Relaxed surfaces of Sr3Pt2 (R-3)

Miller indices refer to the conventional cell with roughly a = 9.3 Å, c = 17.6 Å. A slab's termination, or an adsorbate's site, needn't be the most stable one. Unless it was free, the lattice is the bulk crystal's, which may come from another functional.

A (10-11) slab (12 Pt and 18 Sr atoms), relaxed in r2SCAN+rVV10:
30
Lattice="7.9538 0 0 -2.5706 7.5269 0 0 0 28.7345" pbc="T T F"
Sr 4.046 5.507 7.943
Pt 2.821 2.83 7.955
Sr 0.285 4.345 8.343
Sr 5.367 1.792 9.098
Sr 1.639 0.508 9.494
Pt 1.827 6.538 9.831
Pt 5.856 4.736 10.293
Sr 2.866 3.698 10.817
Pt -0.229 2.623 10.941
Sr 4.087 6.981 11.835
Pt 3.838 0.862 11.854
Sr 0.145 5.566 12.183
Sr 5.537 3.126 13.114
Sr 1.423 1.933 13.598
Pt 2.888 4.785 13.777
Pt 0.166 4.407 14.957
Sr 1.631 7.259 15.136
Sr 5.472 6.067 15.62
Sr 2.91 3.626 16.552
Pt 1.787 0.803 16.88
Sr 6.921 2.211 16.899
Pt 3.283 6.57 17.794
Sr 0.188 5.494 17.918
Pt 5.152 4.457 18.442
Pt 1.228 2.654 18.903
Sr 3.986 1.157 19.241
Sr -2.313 7.4 19.636
Sr 2.769 4.848 20.392
Sr -0.992 3.685 20.791
Pt 0.234 6.362 20.779

A (11-20) slab (36 Pt and 54 Sr atoms), relaxed in r2SCAN+rVV10:
90
Lattice="12.2023 0 0 3.6666 15.4792 0 0 0 29.2807" pbc="T T F"
Sr 3.689 4.747 7.641
Sr 13.694 8.654 7.799
Sr 5.363 12.334 7.771
Sr 3.449 0.4 8.835
Sr 5.435 8.181 8.845
Pt 1.843 2.894 8.889
Sr 7.25 2.496 8.968
Sr 9.056 10.283 8.974
Pt 3.515 10.43 9.094
Pt 9.207 0.205 9.467
Pt 11.396 8.31 9.59
Sr 14.155 12.938 9.734
Pt 5.726 5.255 9.786
Sr 12.467 5.349 9.783
Pt 7.505 12.93 9.821
Sr 8.72 6.255 9.994
Pt 3.125 6.552 10.042
Sr 10.47 13.93 10.019
Sr 11.946 1.252 10.219
Pt 4.946 14.026 10.3
Pt 11.591 10.929 10.546
Pt 9.66 3.357 10.607
Sr 3.601 3.499 11.189
Pt 5.718 1.089 11.349
Sr 13.995 9.121 11.256
Sr 5.471 11.148 11.322
Pt 7.59 8.805 11.403
Sr 8.754 0.755 12.28
Sr 7.035 3.889 12.297
Sr 5.283 7.007 12.318
Sr 7.153 14.727 12.315
Sr 10.57 8.477 12.382
Sr 8.912 11.61 12.354
Pt 8.321 6.666 13.18
Pt 10.185 14.379 13.221
Sr 10.489 4.277 13.358
Sr 12.323 12.041 13.398
Sr 3.71 14.091 13.523
Sr 1.872 6.26 13.685
Pt 4.374 4.45 14.047
Pt 6.238 12.204 14.107
Pt 10.833 1.325 14.41
Pt 12.787 9.064 14.362
Sr 5.38 1.484 14.487
Sr 1.563 2.345 14.643
Sr 7.288 9.264 14.638
Sr 3.471 10.125 14.794
Pt 8.266 2.545 14.919
Pt 10.221 10.284 14.87
Pt 4.477 7.159 15.234
Pt 6.28 14.884 15.174
Sr 6.979 5.35 15.596
Sr 8.808 12.997 15.758
Sr 10.565 7.332 15.922
Sr 12.397 15.047 15.883
Pt 12.732 4.943 16.101
Pt 14.535 12.709 16.06
Sr 12.141 0 16.927
Sr 10.483 3.132 16.899
Sr 3.568 4.602 16.963
Sr 14.019 7.72 16.984
Sr 12.299 10.855 17.001
Sr 5.365 12.362 16.966
Pt 1.261 2.804 17.878
Pt 3.133 10.521 17.932
Sr 3.38 0.461 17.959
Sr 7.058 2.488 18.025
Sr 5.25 8.111 18.092
Pt 9.462 0.681 18.735
Pt 11.393 8.252 18.674
Pt 7.571 13.063 18.98
Sr 9.107 10.357 19.061
Pt 5.726 5.058 19.238
Sr 12.334 5.354 19.286
Sr 14.25 13.158 19.262
Sr 8.586 6.261 19.497
Pt 3.125 6.354 19.495
Pt 5.013 14.159 19.46
Sr 10.565 14.151 19.546
Pt 9.657 3.3 19.691
Pt 11.847 11.405 19.813
Pt 5.336 1.18 20.187
Sr 11.998 1.327 20.306
Sr 13.803 9.114 20.313
Sr 3.416 3.428 20.436
Pt 7.008 8.715 20.392
Sr 5.402 11.21 20.446
Sr 7.359 2.955 21.482
Sr 7.154 14.755 21.509
Sr 5.162 6.863 21.639

A (0001) slab (24 Pt and 36 Sr atoms), relaxed in r2SCAN+rVV10:
60
Lattice="9.2538 0 0 0 16.0281 0 0 0 27.1845" pbc="T T F"
Sr 0.047 0.004 7.604
Sr 5.722 5.016 8.95
Sr 6.691 10.422 8.917
Sr 1.367 8.522 9.003
Sr 5.845 0.697 9.076
Sr 1.133 12.693 9.115
Sr 2.285 2.665 9.165
Pt 8.413 2.367 9.449
Pt 7.615 14.153 9.439
Pt 2.509 15.585 9.498
Pt 7.415 7.557 9.643
Pt 3.599 10.614 9.645
Pt 2.87 5.821 9.697
Sr 4.649 13.41 9.944
Sr 9.227 5.248 10.078
Sr 4.63 8.012 10.97
Sr 9.244 0.01 11.194
Pt 5.527 10.848 11.733
Pt 6.626 5.812 11.816
Pt 1.725 7.384 11.805
Pt 2.023 13.817 11.758
Pt 6.314 15.385 11.789
Pt 0.931 2.854 11.867
Sr 7.931 12.704 12.235
Sr 3.498 0.547 12.307
Sr 7.038 2.777 12.284
Sr 8.135 8.597 12.334
Sr 2.364 10.737 12.342
Sr 3.424 4.716 12.398
Sr 4.605 13.336 13.549
Sr 0.022 5.364 13.635
Sr 2.263 7.963 14.843
Sr 1.203 13.984 14.787
Sr 1.129 2.125 14.877
Sr 5.949 5.995 14.949
Sr 5.745 10.103 14.85
Sr 6.843 15.922 14.9
Pt 3.696 15.846 15.317
Pt 7.567 3.315 15.395
Pt 2.603 4.883 15.426
Pt 2.902 11.315 15.379
Pt 7.254 12.887 15.369
Pt 8.354 7.851 15.451
Sr 4.637 2.661 15.99
Sr 9.251 10.688 16.215
Sr 4.654 13.451 17.107
Sr 9.232 5.29 17.24
Pt 1.028 8.085 17.54
Pt 6.466 11.142 17.541
Pt 1.756 12.879 17.487
Pt 5.467 0.304 17.735
Pt 2.118 3.115 17.687
Pt 6.266 4.547 17.745
Sr 2.342 0.006 18.019
Sr 8.036 1.975 18.109
Sr 3.494 6.006 18.07
Sr 3.26 10.177 18.182
Sr 8.159 13.684 18.235
Sr 7.19 8.278 18.267
Sr 4.58 2.667 19.581

A (10-10) slab (24 Pt and 36 Sr atoms), relaxed in r2SCAN+rVV10:
60
Lattice="9.2538 0 0 0 17.6767 0 0 0 24.7121" pbc="T T F"
Sr 5.621 16.343 7.697
Sr 3.626 12.886 7.859
Pt 6.545 1.666 8.059
Sr 2.629 7.24 8.159
Sr 9.18 14.016 8.247
Sr 9.211 17.673 8.184
Sr 9.124 3.646 8.273
Pt 2.727 4.255 8.291
Sr 6.841 10.486 8.405
Pt 5.616 7.63 8.504
Sr 5.596 4.605 8.739
Pt 3.954 9.939 8.747
Pt 2.591 15.832 8.805
Sr 3.383 1.375 8.99
Pt 6.313 13.603 9.109
Pt 7.525 15.873 10.145
Sr 1.364 10.487 10.281
Sr 8.096 7.173 10.373
Pt 1.98 13.588 10.431
Pt 0.794 1.812 10.642
Sr 7.02 1.271 10.881
Pt 8.305 4.111 11.114
Sr 4.694 11.761 11.103
Sr 4.596 15.338 11.079
Sr 2.176 4.608 11.161
Sr 4.633 8.209 11.167
Pt 7.259 10.009 11.427
Sr 1.044 16.436 11.411
Pt 1.702 7.694 11.612
Sr 8.019 13.085 11.694
Sr 5.862 4.592 13.018
Pt 2.925 9.983 13.1
Sr 3.583 1.24 13.301
Pt 6.622 7.668 13.285
Sr 9.248 9.468 13.545
Sr 0.031 2.339 13.633
Sr 9.187 5.916 13.61
Sr 2.451 13.069 13.551
Pt 5.575 13.566 13.598
Sr 6.861 16.406 13.831
Pt 3.833 15.865 14.07
Pt 2.647 4.088 14.281
Sr 5.785 10.503 14.339
Sr 3.262 7.19 14.431
Pt 6.356 1.804 14.567
Pt 7.568 4.074 15.604
Sr 1.244 16.301 15.722
Pt 2.036 1.844 15.907
Pt 0.673 7.738 15.965
Sr 8.285 13.072 15.973
Pt 8.264 10.046 16.209
Sr 7.04 7.19 16.307
Pt 1.9 13.421 16.421
Sr 4.757 14.031 16.439
Sr 4.669 0.004 16.528
Sr 4.701 3.66 16.465
Sr 1.998 10.436 16.553
Pt 7.336 16.011 16.653
Sr 1.001 4.79 16.853
Sr 8.259 1.334 17.015
